Relaxed point defects in B2CS (I-42d)

Each is one defect in a periodic cell, named by the atoms that it adds and removes. Nearby atoms may have rearranged, and its site needn't be the most stable one. Unless it was free, the lattice is the bulk crystal's, which may come from another functional.

One B vacancy (B47C24S24, charge -2, atomic moments summing to 0.6 μB), loosely relaxed in r2SCAN:
95
Lattice="-6.2234 -6.2234 -4.1004 6.2234 -6.2234 -4.1004 4.1489 -4.1489 8.2008" pbc="T T T"
C -0.119 -10.206 -5.995
B -1.051 -11.078 -5.097
B 1.038 -9.619 -5.12
S 0.007 -12.439 -4.109
C 2.068 -10.391 -4.1
S -4.143 -8.288 -4.097
S 0.008 -8.265 -4.073
S 4.124 -8.314 -4.094
C -2.072 -6.221 -4.095
C 2.076 -6.222 -4.099
B 2.858 -13.494 -3.063
B 1.306 -11.422 -3.077
B 2.832 -9.351 -3.09
B -1.302 -9.323 -3.064
B 1.298 -7.246 -3.061
B 5.501 -7.238 -3.088
B -1.312 -5.187 -3.076
B 2.86 -5.186 -3.076
B -2.846 -7.243 -3.029
S 4.15 -10.377 -2.05
C 6.241 -8.289 -2.054
S -4.15 -6.223 -2.077
S 4.175 -6.21 -2.051
C -2.073 -4.152 -2.056
C 2.08 -12.454 -2.042
S 0.007 -10.379 -2.047
C -2.059 -8.303 -2.036
C 2.076 -8.3 -2.049
S 0.007 -6.213 -2.038
C 2.077 -4.151 -2.05
B -3.133 -4.954 -1.054
B 1.051 -13.226 -1.011
B 3.125 -11.694 -1.016
B -3.103 -9.065 -1.017
B 1.041 -9.069 -1.023
B 5.196 -9.058 -1.04
B -1.032 -7.525 -1.014
B 3.126 -7.522 -1.041
B 7.31 -7.505 -1.044
B 1.037 -4.913 -1.023
B -1.044 -3.381 -1.028
B 3.102 -3.363 -1.019
S 2.102 -14.535 0.007
C 4.167 -12.458 0.005
C 0.002 -12.447 0.001
S -2.067 -10.371 0.004
S 2.077 -10.375 0.002
S 6.22 -10.372 -0.009
C -4.142 -8.302 0.01
C 0.007 -8.296 0.004
C 4.157 -8.295 -0.009
S -2.07 -6.221 0.003
S 2.083 -6.222 -0.002
C 0.001 -4.145 0.002
C 4.122 -4.137 0.033
B 3.436 -13.511 1.045
B 0.757 -11.399 1.046
B 4.921 -11.422 1.032
B -0.772 -9.326 1.034
B 3.384 -9.33 1.019
B 7.521 -9.341 1.011
B 0.78 -7.261 1.026
B 4.932 -7.251 1.011
B -0.767 -5.192 1.023
B 3.368 -5.18 1.039
B 0.772 -3.098 1.016
S 6.227 -12.46 2.049
S 2.048 -12.432 2.042
C 4.15 -10.373 2.046
C 8.271 -10.385 2.023
S 2.082 -8.304 2.047
S 6.229 -8.297 2.048
C 0.01 -6.22 2.043
C 4.154 -6.223 2.046
C -0.007 -10.355 2.052
S -2.068 -8.307 2.064
S 2.072 -4.144 2.057
B 9.318 -9.657 3.048
B 7.248 -11.16 3.068
B -1.035 -11.137 3.067
B 3.105 -11.143 3.076
B 1.019 -9.571 3.103
B 5.188 -9.607 3.07
B -0.988 -7.018 3.095
B 3.116 -6.997 3.064
B 1.044 -5.455 3.071
B 5.191 -5.455 3.075
S 0.001 -8.303 4.123
S 4.156 -8.307 4.089
C 2.088 -6.219 4.089
B 1.3 -7.28 5.081
B 5.45 -7.275 5.112
B 2.844 -5.197 5.115
S 4.153 -6.255 6.125
C 4.024 -4.325 8.04

One interstitial S atom (B48C24S25, charge -2), loosely relaxed in r2SCAN:
97
Lattice="-6.2234 -6.2234 -4.1004 6.2234 -6.2234 -4.1004 4.1489 -4.1489 8.2008" pbc="T T T"
B 0.758 -11.426 -7.192
C -0.037 -10.413 -6.179
B 0.959 -9.609 -5.21
B -1.042 -11.171 -5.141
C 1.969 -10.323 -4.228
S 4.129 -8.238 -4.176
S 0.021 -12.434 -4.095
S -0.017 -8.301 -4.144
C 6.215 -6.228 -4.104
B 2.742 -9.221 -3.275
B 2.872 -13.478 -3.103
B 1.317 -11.378 -3.11
B -1.314 -9.363 -3.125
B -2.841 -7.273 -3.108
B 1.317 -7.261 -3.111
B 5.448 -7.264 -3.086
B -1.314 -5.188 -3.105
B 2.859 -5.191 -3.115
S 4.002 -10.587 -2.958
C 2.086 -12.443 -2.062
S 0.007 -10.369 -2.076
C -2.07 -8.341 -2.115
C 2.085 -8.307 -2.078
C 6.237 -8.294 -2.075
S -4.144 -6.22 -2.073
S 0.012 -6.241 -2.097
S 4.155 -6.241 -2.068
C 2.104 -4.154 -2.104
C -2.07 -4.141 -2.089
S 3.993 -10.15 -1.126
B -3.105 -9.067 -1.064
B -1.039 -7.608 -1.088
B -3.12 -4.873 -1.078
B 1.098 -4.912 -1.098
B -1.029 -3.396 -1.058
B 3.121 -3.393 -1.052
B 1.033 -13.21 -1.036
B 1.044 -9.094 -1.048
B 3.148 -7.534 -1.028
B 7.281 -7.526 -1.048
B 3.003 -11.806 -0.862
B 5.324 -8.945 -0.905
S -1.992 -6.344 -0.118
C 0.091 -4.164 -0.097
C 4.13 -12.526 0.05
S -2.069 -10.357 -0.011
S 6.31 -10.323 0.039
C -4.125 -8.284 -0.028
C 0.013 -8.324 -0.027
S 2.09 -6.235 -0.029
C 4.147 -4.172 -0.031
S 2.075 -2.082 -0.02
S 1.958 -10.449 0.072
C 4.213 -8.171 0.093
B -0.639 -5.262 0.857
B 3.366 -13.548 1.031
B 0.693 -11.4 1.046
B 4.901 -11.413 1.009
B -0.773 -9.331 1.021
B 3.434 -9.329 1.024
B 7.592 -9.325 1.013
B 0.767 -7.27 1.004
B 3.381 -5.186 1.011
B 0.773 -3.127 0.998
B 4.929 -7.179 1.09
S 2.056 -12.457 2.043
S 6.224 -12.432 2.009
C 4.154 -10.375 2.046
C 8.335 -10.34 2.03
S -2.072 -8.287 2.036
S 2.075 -8.291 2.036
C 0.001 -6.21 2.031
S 2.074 -4.15 2.027
C -0.044 -10.37 2.072
S 6.24 -8.285 2.057
C 4.147 -6.18 2.076
B 7.293 -11.101 3.027
B -1.062 -11.136 3.076
B 3.1 -11.136 3.054
B 1.018 -9.602 3.069
B 5.193 -9.611 3.062
B 9.352 -9.603 3.067
B -1.056 -6.978 3.054
B 3.106 -6.97 3.068
B 1.039 -5.434 3.057
B 5.182 -5.435 3.083
C 2.063 -10.371 4.077
C 6.238 -10.372 4.069
S -0.005 -8.293 4.082
S 4.143 -8.301 4.076
S 8.299 -8.309 4.077
C 2.076 -6.205 4.084
C 6.2 -6.227 4.094
B 5.454 -7.269 5.096
B 1.307 -7.245 5.098
B 2.855 -5.169 5.106
S 4.153 -6.217 6.127

One interstitial S atom (B48C24S25, charge -1, atomic moments summing to 0.5 μB), loosely relaxed in r2SCAN:
97
Lattice="-6.2234 -6.2234 -4.1004 6.2234 -6.2234 -4.1004 4.1489 -4.1489 8.2008" pbc="T T T"
B 0.757 -11.423 -7.198
C -0.034 -10.41 -6.18
B 0.968 -9.612 -5.209
B -1.041 -11.172 -5.141
C 1.985 -10.345 -4.233
S 4.141 -8.249 -4.18
S 0.018 -12.435 -4.094
S -0.011 -8.305 -4.143
B 2.764 -9.243 -3.292
B 2.87 -13.481 -3.099
B 1.31 -11.388 -3.11
B -1.309 -9.365 -3.125
B -2.843 -7.28 -3.116
B 1.318 -7.266 -3.114
B 5.447 -7.264 -3.084
B -1.306 -5.191 -3.11
B 2.862 -5.193 -3.114
S 4.003 -10.633 -2.899
C 2.083 -12.446 -2.053
S 0.007 -10.372 -2.078
C -2.072 -8.342 -2.118
C 2.095 -8.319 -2.089
C 6.24 -8.288 -2.07
S -4.146 -6.227 -2.088
S 0.016 -6.243 -2.103
S 4.154 -6.24 -2.065
C 2.104 -4.155 -2.103
C -2.071 -4.145 -2.094
S 4.002 -10.089 -1.109
B -3.106 -9.074 -1.064
B 1.044 -9.097 -1.053
B -1.037 -7.6 -1.103
B -3.135 -4.907 -1.116
B 1.096 -4.917 -1.1
B -1.017 -3.383 -1.081
B 3.121 -3.39 -1.054
B 1.028 -13.218 -1.031
B 3.144 -7.526 -1.029
B 7.284 -7.521 -1.045
B 5.34 -8.927 -0.882
B 2.993 -11.804 -0.847
S -2.008 -6.339 -0.13
C 0.085 -4.158 -0.103
C 4.133 -12.514 0.046
S -2.07 -10.355 -0.013
S 6.311 -10.324 0.041
C -4.125 -8.286 -0.027
C 0.009 -8.32 -0.033
S 2.089 -6.233 -0.03
C 4.147 -4.171 -0.031
S 2.071 -2.084 -0.022
S 1.958 -10.436 0.081
C 4.203 -8.165 0.111
B -0.641 -5.263 0.835
B 3.365 -13.542 1.03
B 0.696 -11.401 1.05
B 4.914 -11.417 1.02
B -0.777 -9.329 1.018
B 7.588 -9.325 1.02
B 0.767 -7.267 0.995
B 3.378 -5.182 1.012
B 0.773 -3.123 0.996
B 3.407 -9.306 1.066
B 4.933 -7.175 1.103
S 2.058 -12.456 2.042
S 6.223 -12.435 2.014
C 4.153 -10.373 2.049
C 8.336 -10.344 2.032
S -2.07 -8.286 2.035
S 2.066 -8.286 2.045
C -0.002 -6.205 2.02
S 2.071 -4.149 2.023
C -0.044 -10.368 2.071
S 6.24 -8.285 2.059
C 4.144 -6.174 2.08
B 7.292 -11.108 3.03
B -1.062 -11.141 3.075
B 3.103 -11.145 3.057
B 1.016 -9.602 3.07
B 5.196 -9.606 3.061
B 9.353 -9.599 3.066
B -1.057 -6.976 3.05
B 3.107 -6.97 3.071
B 1.036 -5.431 3.051
B 5.183 -5.429 3.083
C 2.065 -10.374 4.076
C 6.238 -10.374 4.069
C 10.363 -10.378 4.095
S -0.008 -8.289 4.076
S 4.145 -8.299 4.078
S 8.299 -8.309 4.08
C 2.07 -6.205 4.082
C 6.202 -6.225 4.095
B 5.455 -7.268 5.097
B 1.301 -7.247 5.094
B 2.854 -5.17 5.102
S 4.152 -6.219 6.12

One interstitial C atom (B48C25S24, charge +2), loosely relaxed in r2SCAN:
97
Lattice="-6.2234 -6.2234 -4.1004 6.2234 -6.2234 -4.1004 4.1489 -4.1489 8.2008" pbc="T T T"
C 0.001 -12.446 -7.545
B 0.876 -11.303 -6.919
C -0.007 -10.302 -6.053
B -1.041 -11.113 -5.069
B 1.052 -9.548 -5.06
C 2.075 -14.518 -4.096
S -0.002 -12.442 -4.08
C 2.09 -10.354 -4.078
S -4.169 -8.275 -4.116
S 0.001 -8.274 -4.073
S 4.177 -8.274 -4.085
B 2.833 -13.453 -3.105
B 1.312 -11.398 -3.063
B -1.311 -9.323 -3.066
B 2.849 -9.33 -3.051
B 1.307 -7.251 -3.066
B -2.832 -7.248 -3.09
B -1.294 -5.18 -3.076
B 2.841 -5.201 -3.087
B 5.344 -7.355 -2.816
C 2.083 -12.448 -2.054
S -0.001 -10.369 -2.051
C -2.084 -8.285 -2.053
C 2.084 -4.154 -2.059
S 4.154 -10.377 -2.043
C 6.23 -8.36 -1.962
C 2.079 -8.29 -2.044
S -4.099 -6.231 -1.978
S 0.005 -6.212 -2.049
S 4.099 -6.208 -1.962
C -2.069 -4.137 -2.046
B 1.043 -13.224 -1.051
B 3.12 -11.679 -1.031
B -3.119 -9.06 -1.033
B 1.039 -9.067 -1.037
B 5.165 -9.119 -0.974
B -1.034 -7.515 -1.04
B 3.076 -7.548 -0.975
B 7.257 -7.542 -0.982
B -3.078 -4.885 -0.988
B 1.039 -4.922 -1.026
B -1.02 -3.383 -1.014
B 3.114 -3.382 -1.033
S 2.103 -14.548 -0.014
C 4.152 -12.452 0.009
S 2.096 -10.376 -0.024
S 6.204 -10.397 0.003
C 0.005 -8.288 -0.025
C 4.136 -8.31 0.022
S -2.06 -6.205 -0.002
S 2.059 -6.221 0.021
C 0.006 -4.147 0.005
C 4.134 -4.133 0.022
B 3.395 -13.471 1.044
B 0.825 -11.426 0.96
B 4.917 -11.417 1.039
B -0.743 -9.335 0.967
B 3.372 -9.349 1.037
B 7.48 -9.332 0.978
B 0.761 -7.262 1.024
B 4.906 -7.267 1.035
B -0.768 -5.187 1.032
B 3.371 -5.182 1.036
B 0.758 -3.125 1.04
S 2.079 -12.453 2.045
C 0.069 -10.365 1.955
C 8.239 -10.386 1.965
S -2.051 -8.252 1.975
S 6.22 -8.306 2.041
C 4.143 -6.225 2.049
S 6.23 -12.448 2.067
C 4.148 -10.381 2.053
S 2.063 -8.302 2.052
C -0.008 -6.232 2.054
S 2.07 -4.145 2.051
B -0.934 -11.255 2.812
B 9.244 -9.498 2.82
B 3.12 -11.144 3.078
B 7.253 -11.132 3.064
B 1.055 -9.616 3.057
B 5.186 -9.612 3.068
B -1.045 -6.987 3.09
B 3.107 -7.002 3.063
B 1.025 -5.461 3.068
B 5.194 -5.465 3.06
C -2.066 -10.379 3.446
C 2.076 -10.369 4.097
C 6.229 -10.374 4.096
S -0.019 -8.319 4.115
S 4.152 -8.312 4.079
C 2.061 -6.238 4.079
C 6.241 -6.242 4.076
S 4.15 -4.151 4.078
B 1.309 -7.257 5.132
B 5.481 -7.3 5.076
B 2.821 -5.193 5.071
S 4.141 -6.278 6.066

One interstitial C atom (B48C25S24, charge -2), loosely relaxed in r2SCAN:
97
Lattice="-6.2234 -6.2234 -4.1004 6.2234 -6.2234 -4.1004 4.1489 -4.1489 8.2008" pbc="T T T"
B 1.023 -11.322 -7.097
C 0.029 -10.401 -6.158
B -1.019 -11.17 -5.137
B 1.027 -9.634 -5.121
C -2.051 -10.387 -4.104
C 2.049 -10.413 -4.095
S 4.041 -8.361 -4.073
S -4.1 -8.306 -4.117
S 0.001 -8.307 -4.099
C 5.558 -6.46 -4.123
C 2.044 -6.225 -4.097
B 2.854 -13.506 -3.067
B 1.301 -11.446 -3.079
B 2.785 -9.363 -3.092
B -1.298 -9.34 -3.074
B -2.822 -7.26 -3.071
B 1.289 -7.264 -3.071
B -1.283 -5.168 -3.073
B 2.815 -5.18 -3.067
B 5.2 -7.365 -2.969
S 4.136 -10.384 -2.064
C 2.071 -12.467 -2.049
S -0.001 -10.378 -2.046
C -2.059 -8.297 -2.046
C 2.048 -8.304 -2.045
C 6.189 -8.296 -2.05
S -4.061 -6.222 -1.982
S 0 -6.211 -2.044
S 4.052 -6.237 -1.973
C -2.044 -4.128 -2.039
C 2.06 -4.136 -2.04
B 1.025 -13.209 -1.012
B 3.122 -11.704 -1.04
B -3.109 -9.059 -1.024
B 1.03 -9.06 -1.025
B 5.163 -9.078 -1.036
B -1.033 -7.52 -1.018
B 3.052 -7.53 -0.982
B 7.245 -7.525 -1.035
B -3.064 -4.925 -0.986
B 1.031 -4.897 -1.017
B -1.034 -3.358 -0.995
B 3.123 -3.396 -1.007
C 4.149 -12.467 -0.002
C -0.007 -12.43 -0.003
S -2.066 -10.352 0.006
S 2.112 -10.384 -0.039
S 6.184 -10.379 -0.028
C 0.005 -8.279 -0.001
C 4.131 -8.305 0.001
C 8.283 -8.299 -0.011
S -2.056 -6.223 0.031
S 2.044 -6.227 0.026
S 6.215 -6.247 -0.006
C 0 -4.138 0.011
B 3.403 -13.535 1.002
B 0.844 -11.407 0.965
B 4.91 -11.422 1.021
B -0.728 -9.319 1.014
B 3.383 -9.346 1.02
B 7.458 -9.338 0.968
B 4.907 -7.261 1.018
B 0.76 -7.243 1.037
B -0.762 -5.189 1.038
B 3.384 -5.183 1.025
B 0.748 -3.069 1.001
C 8.15 -10.399 1.948
C 0.166 -10.333 1.939
S 2.1 -12.474 2.035
S 6.204 -12.47 2.045
C 4.149 -10.378 2.049
S 2.11 -8.276 2.047
S 6.202 -8.295 2.04
C 4.155 -6.211 2.046
S 2.073 -4.131 2.043
S -2.077 -8.368 2.1
C -0.002 -6.227 2.069
B -0.754 -10.983 2.996
B 9.04 -9.766 3.04
B 7.189 -11.165 3.057
B 3.124 -11.147 3.07
B 1.118 -9.58 3.059
B 5.173 -9.601 3.079
B -1.031 -7.011 3.093
B 3.13 -6.971 3.07
B 1.041 -5.451 3.079
B 5.182 -5.443 3.08
C -1.422 -10.139 4.033
C 2.108 -10.368 4.102
S 4.16 -8.271 4.109
S 8.254 -8.301 4.083
S 0.111 -8.248 4.12
C 2.105 -6.193 4.09
B 1.36 -7.239 5.107
B 5.44 -7.222 5.148
B 2.83 -5.164 5.114
S 4.163 -6.125 6.21

One interstitial C atom (B48C25S24, charge -1, atomic moments summing to 0.6 μB), loosely relaxed in r2SCAN:
97
Lattice="-6.2234 -6.2234 -4.1004 6.2234 -6.2234 -4.1004 4.1489 -4.1489 8.2008" pbc="T T T"
B 1.021 -11.303 -7.126
C 0.032 -10.393 -6.164
B -1.006 -11.169 -5.137
B 1.034 -9.627 -5.124
C -2.046 -10.393 -4.112
C 2.051 -10.414 -4.096
S 4.035 -8.376 -4.087
S -4.1 -8.323 -4.107
S 0.004 -8.31 -4.1
C 5.547 -6.384 -4.093
C -2.042 -6.221 -4.1
C 2.044 -6.224 -4.097
B 2.854 -13.503 -3.071
B 1.296 -11.444 -3.079
B 2.79 -9.372 -3.086
B -1.294 -9.345 -3.078
B -2.819 -7.264 -3.073
B 1.284 -7.266 -3.071
B -1.281 -5.178 -3.074
B 2.809 -5.179 -3.068
B 5.192 -7.394 -2.989
S 4.136 -10.388 -2.064
C 6.193 -8.308 -2.061
C 2.071 -12.465 -2.048
S -0.002 -10.379 -2.049
C -2.057 -8.303 -2.048
C 2.047 -8.311 -2.046
S -4.073 -6.231 -1.998
S 0.002 -6.22 -2.041
S 4.064 -6.239 -1.994
C -2.048 -4.14 -2.044
C 2.06 -4.14 -2.035
B 1.015 -13.203 -1.019
B 3.118 -11.696 -1.037
B -3.107 -9.065 -1.025
B 1.026 -9.07 -1.024
B 5.166 -9.088 -1.034
B -1.032 -7.525 -1.018
B 3.067 -7.536 -0.999
B 7.244 -7.524 -1.041
B -3.071 -4.937 -0.992
B 1.03 -4.908 -1.016
B -1.037 -3.378 -1.004
B 3.128 -3.396 -1.008
C 4.147 -12.464 -0.003
C -0.01 -12.429 0.002
S -2.07 -10.354 0.011
S 2.106 -10.381 -0.029
S 6.192 -10.382 -0.026
C 0.003 -8.288 0.006
C 4.136 -8.305 -0.002
C 8.284 -8.3 -0.014
S -2.064 -6.227 0.027
S 2.054 -6.221 0.023
S 6.217 -6.242 -0.007
C -0.002 -4.147 0.007
B 3.401 -13.516 1.013
B 0.84 -11.406 0.974
B 4.909 -11.418 1.019
B -0.739 -9.323 1.026
B 3.383 -9.341 1.021
B 7.467 -9.338 0.974
B 0.768 -7.251 1.034
B 4.913 -7.263 1.017
B -0.768 -5.197 1.034
B 3.39 -5.185 1.023
B 0.758 -3.092 1.001
S 2.098 -12.465 2.041
S 6.204 -12.463 2.034
C 4.148 -10.375 2.048
C 8.172 -10.387 1.971
C 0.152 -10.339 1.958
S 2.111 -8.275 2.045
S 6.203 -8.294 2.043
C 4.157 -6.215 2.047
S 2.08 -4.138 2.044
S -2.083 -8.357 2.111
C 0.004 -6.227 2.063
B -0.755 -11.012 3.019
B 7.183 -11.169 3.054
B 3.126 -11.149 3.074
B 9.021 -9.656 3.053
B 1.12 -9.577 3.059
B 5.172 -9.597 3.076
B -1.03 -7.006 3.092
B 3.132 -6.973 3.077
B 1.046 -5.449 3.074
B 5.179 -5.438 3.081
C -1.424 -10.137 4.019
S 4.16 -8.276 4.115
S 8.229 -8.278 4.096
S 0.116 -8.234 4.11
C 2.106 -6.187 4.096
B 1.363 -7.238 5.107
B 2.836 -5.16 5.119
B 5.442 -7.222 5.157
S 4.155 -6.142 6.216

One interstitial B atom (B49C24S24, charge +3), loosely relaxed in r2SCAN:
97
Lattice="-6.2234 -6.2234 -4.1004 6.2234 -6.2234 -4.1004 4.1489 -4.1489 8.2008" pbc="T T T"
B 0.775 -11.388 -7.177
C 0.001 -10.369 -6.15
B -1.025 -11.132 -5.125
B 1.023 -9.594 -5.123
C -2.066 -10.374 -4.103
C 2.056 -10.377 -4.1
S -4.106 -8.278 -4.123
S -0.006 -8.292 -4.101
S 4.123 -8.313 -4.113
C -2.071 -6.223 -4.099
B 2.846 -13.49 -3.065
B 1.294 -11.412 -3.067
B -1.295 -9.336 -3.076
B 2.746 -9.33 -3.081
B -2.817 -7.253 -3.065
B 1.293 -7.254 -3.086
B 5.452 -7.158 -3.086
B -1.304 -5.185 -3.087
B 2.842 -5.179 -3.089
S 4.131 -10.344 -2.051
C 2.055 -8.29 -2.054
C 6.217 -8.298 -2.086
S -4.148 -6.226 -2.056
C -2.084 -4.156 -2.058
C 2.073 -12.453 -2.048
S -0.006 -10.379 -2.049
C -2.065 -8.298 -2.047
S -0.004 -6.213 -2.046
S 4.144 -6.22 -2.047
C 2.077 -4.146 -2.046
B -1.052 -3.365 -1.11
B 1.017 -13.227 -1.013
B -3.083 -9.06 -1.009
B 1.024 -9.076 -1.031
B -1.024 -7.542 -1.025
B 3.099 -7.53 -1.035
B 7.294 -7.5 -1.007
B -3.123 -4.913 -1.021
B 1.069 -4.941 -1.048
B 3.139 -3.39 -1.041
B 3.022 -11.786 -0.942
B 5.173 -9.075 -0.945
C 4.136 -12.456 -0.002
S -2.07 -10.374 0.01
S 2.069 -10.378 0.001
S 6.221 -10.371 -0.004
C -4.145 -8.296 -0.008
C 0.002 -8.305 0.001
C 4.138 -8.285 0.003
S -2.078 -6.226 -0.005
S 2.074 -6.22 0.004
S 6.221 -6.231 -0.006
C -0.008 -4.147 0.033
B 3.367 -13.493 1.036
B 0.756 -11.419 1.033
B 4.888 -11.407 1.022
B -0.768 -9.341 1.027
B 3.369 -9.337 1.026
B 7.52 -9.312 1.019
B 0.775 -7.284 1.026
B 4.916 -7.255 1.029
B -0.77 -5.29 1.03
B 3.406 -5.194 1.013
B -0.739 -3.111 1.023
B 1.014 -3.108 1.027
S 2.076 -12.449 2.049
S 6.216 -12.438 2.043
C 4.14 -10.37 2.044
C 8.285 -10.357 2.043
S -2.078 -8.302 2.048
S 6.216 -8.289 2.046
C 4.15 -6.223 2.049
C -0.003 -10.375 2.055
S 2.073 -8.302 2.052
C 0.002 -6.24 2.058
S 2.118 -4.168 2.071
B 7.175 -11.033 2.99
B -1.045 -11.127 3.073
B 3.109 -11.142 3.074
B 1.039 -9.606 3.077
B 5.165 -9.591 3.061
B 9.324 -9.582 3.069
B -1.049 -7.011 3.077
B 3.11 -6.992 3.069
B 1.031 -5.468 3.072
B 5.183 -5.457 3.077
C -2.074 -10.354 4.09
C 6.22 -10.363 4.094
S -0.001 -8.296 4.097
S 4.145 -8.295 4.096
S 8.291 -8.299 4.104
C 2.068 -6.221 4.097
C 6.216 -6.225 4.106
B 1.296 -7.256 5.116
B 5.453 -7.269 5.117
B 2.825 -5.177 5.116
S 4.148 -6.22 6.146

One interstitial B atom (B49C24S24, charge +2, atomic moments summing to 0.6 μB), loosely relaxed in r2SCAN:
97
Lattice="-6.2234 -6.2234 -4.1004 6.2234 -6.2234 -4.1004 4.1489 -4.1489 8.2008" pbc="T T T"
B 0.771 -11.39 -7.179
C -0.003 -10.372 -6.15
B -1.028 -11.139 -5.128
B 1.023 -9.599 -5.126
C -2.066 -10.375 -4.103
C 2.053 -10.375 -4.102
S -4.101 -8.274 -4.128
S -0.007 -8.293 -4.101
S 4.124 -8.299 -4.106
C -2.072 -6.22 -4.099
B 2.836 -13.483 -3.068
B 1.295 -11.415 -3.072
B -1.294 -9.336 -3.076
B 2.766 -9.336 -3.076
B 1.296 -7.255 -3.083
B -2.817 -7.249 -3.064
B 5.428 -7.168 -3.107
B -1.305 -5.179 -3.084
B 2.836 -5.181 -3.092
C 2.062 -12.454 -2.051
C 2.052 -8.295 -2.05
C 6.222 -8.293 -2.07
S -4.147 -6.222 -2.057
S 4.142 -6.219 -2.05
C -2.086 -4.149 -2.059
S -0.007 -10.379 -2.049
S 4.122 -10.373 -2.047
C -2.064 -8.295 -2.048
S -0.005 -6.21 -2.046
C 2.076 -4.146 -2.048
B -1.06 -3.345 -1.104
B 1.025 -13.219 -1.025
B 3.063 -11.725 -0.988
B -3.082 -9.055 -1.008
B 1.024 -9.074 -1.025
B 5.159 -9.101 -0.955
B -1.027 -7.533 -1.022
B 3.1 -7.539 -1.035
B 7.292 -7.505 -1.014
B -3.123 -4.907 -1.02
B 1.069 -4.937 -1.042
B 3.141 -3.39 -1.046
C 4.147 -16.573 -0.011
C 4.134 -12.457 0.002
S -2.07 -10.371 0.007
S 2.062 -10.379 0.002
S 6.222 -10.375 0.005
C -4.146 -8.295 -0.008
C -0.003 -8.302 0.004
C 4.135 -8.295 0.004
S -2.081 -6.225 -0.004
S 2.077 -6.224 0.005
S 6.218 -6.236 -0.006
C -0.005 -4.148 0.02
B 3.373 -13.492 1.028
B 0.759 -11.413 1.027
B 4.89 -11.418 1.026
B -0.772 -9.336 1.03
B 3.364 -9.344 1.027
B 7.525 -9.32 1.023
B 0.77 -7.28 1.029
B 4.916 -7.266 1.029
B 3.406 -5.197 1.013
B -0.684 -3.096 1.018
B 1.034 -3.11 1.023
B -0.798 -5.272 1.053
S 2.077 -12.449 2.046
S 6.212 -12.44 2.048
C 4.138 -10.375 2.047
C 8.286 -10.359 2.042
S -2.081 -8.296 2.048
S 6.215 -8.298 2.048
C 4.15 -6.227 2.049
C -0.005 -10.373 2.056
S 2.072 -8.302 2.051
C -0.002 -6.242 2.059
S 2.122 -4.171 2.076
B 7.213 -11.09 3.03
B -1.052 -11.123 3.069
B 3.108 -11.142 3.075
B 1.036 -9.602 3.077
B 5.172 -9.601 3.066
B 9.322 -9.584 3.065
B -1.051 -7.007 3.083
B 3.108 -6.994 3.073
B 1.021 -5.468 3.078
B 5.185 -5.458 3.075
C 6.211 -10.365 4.095
S -0.002 -8.298 4.102
S 4.145 -8.293 4.097
S 8.29 -8.297 4.099
C 2.066 -6.218 4.097
C 6.218 -6.224 4.102
B 1.29 -7.251 5.119
B 5.456 -7.265 5.116
B 2.826 -5.172 5.117
S 4.148 -6.218 6.14

S in place of one B atom (B47C24S25, charge +3), loosely relaxed in r2SCAN:
96
Lattice="-6.2234 -6.2234 -4.1004 6.2234 -6.2234 -4.1004 4.1489 -4.1489 8.2008" pbc="T T T"
S 0.798 -11.408 -7.179
C -0.053 -10.311 -6.105
B -1.076 -11.189 -5.091
B 1.07 -9.551 -5.089
S 0.002 -12.447 -4.095
C 2.082 -10.365 -4.102
S -0.001 -8.297 -4.096
S 4.149 -8.298 -4.101
C 2.073 -6.222 -4.1
B 2.829 -13.477 -3.08
B 1.305 -11.4 -3.074
B -1.302 -9.35 -3.079
B 2.845 -9.329 -3.059
B -2.798 -7.295 -3.125
B 1.312 -7.255 -3.069
B -1.28 -5.188 -3.077
B 2.826 -5.187 -3.077
B 5.399 -7.307 -3.04
C 2.07 -12.442 -2.057
S 4.146 -10.369 -2.051
C 2.073 -4.151 -2.053
S -0.002 -10.373 -2.049
C -2.071 -8.305 -2.04
C 2.073 -8.296 -2.049
C 6.219 -8.307 -2.049
S -4.045 -6.308 -1.979
S 0.002 -6.225 -2.048
S 4.132 -6.227 -2.044
C -2.057 -4.145 -2.045
B 1.023 -13.205 -1.045
B 3.1 -11.662 -1.037
B -3.111 -9.083 -1.02
B 1.035 -9.067 -1.028
B 5.175 -9.079 -1.018
B 7.224 -7.571 -0.999
B -1.028 -7.531 -1.027
B 3.097 -7.541 -1.01
B -3.068 -4.872 -0.994
B 1.04 -4.923 -1.025
B -1.017 -3.377 -1.015
B 3.113 -3.397 -1.037
C 4.143 -12.437 -0.006
S 2.072 -10.371 -0.008
S 6.223 -10.374 -0.002
C 0.001 -8.3 0
C 4.144 -8.301 0.001
S -2.065 -6.23 0.005
S 2.069 -6.225 0.001
C 4.142 -4.154 0.001
C 0.007 -4.148 0.001
S 2.08 -2.086 -0.004
B 3.323 -13.434 0.984
B 0.774 -11.413 0.999
B 4.917 -11.397 1.015
B -0.763 -9.342 1.013
B 3.387 -9.349 1.017
B 7.51 -9.335 1.026
B 0.766 -7.258 1.017
B 4.902 -7.272 1.031
B -0.765 -5.17 1.026
B 3.371 -5.198 1.029
B 0.77 -3.126 1.032
S 2.073 -12.447 2.049
C 0.009 -10.38 2.045
C 4.155 -10.374 2.046
C 8.291 -10.371 2.048
S -2.073 -8.299 2.041
S 2.082 -8.293 2.041
S 6.217 -8.297 2.047
C 0 -6.216 2.045
C 4.147 -6.227 2.049
S 6.226 -12.438 2.051
S 2.077 -4.15 2.052
B -1.001 -11.195 3.032
B 1.085 -9.651 3.037
B 9.295 -9.556 3.037
B -1.076 -6.948 3.043
B 3.132 -11.146 3.061
B 7.259 -11.129 3.084
B 5.187 -9.602 3.073
B 3.12 -6.998 3.075
B 5.184 -5.46 3.07
B 1.038 -5.442 3.071
S 0.097 -8.219 4.025
C 2.091 -10.379 4.093
S 4.152 -8.299 4.097
S 8.282 -8.293 4.092
C 2.077 -6.222 4.092
C 6.223 -6.226 4.094
S 4.15 -4.155 4.1
C 2.074 -2.082 4.104
B 5.463 -7.268 5.114
B 2.846 -5.176 5.127
B 1.352 -7.229 5.174
S 4.15 -6.227 6.144
C 4.098 -4.207 8.151
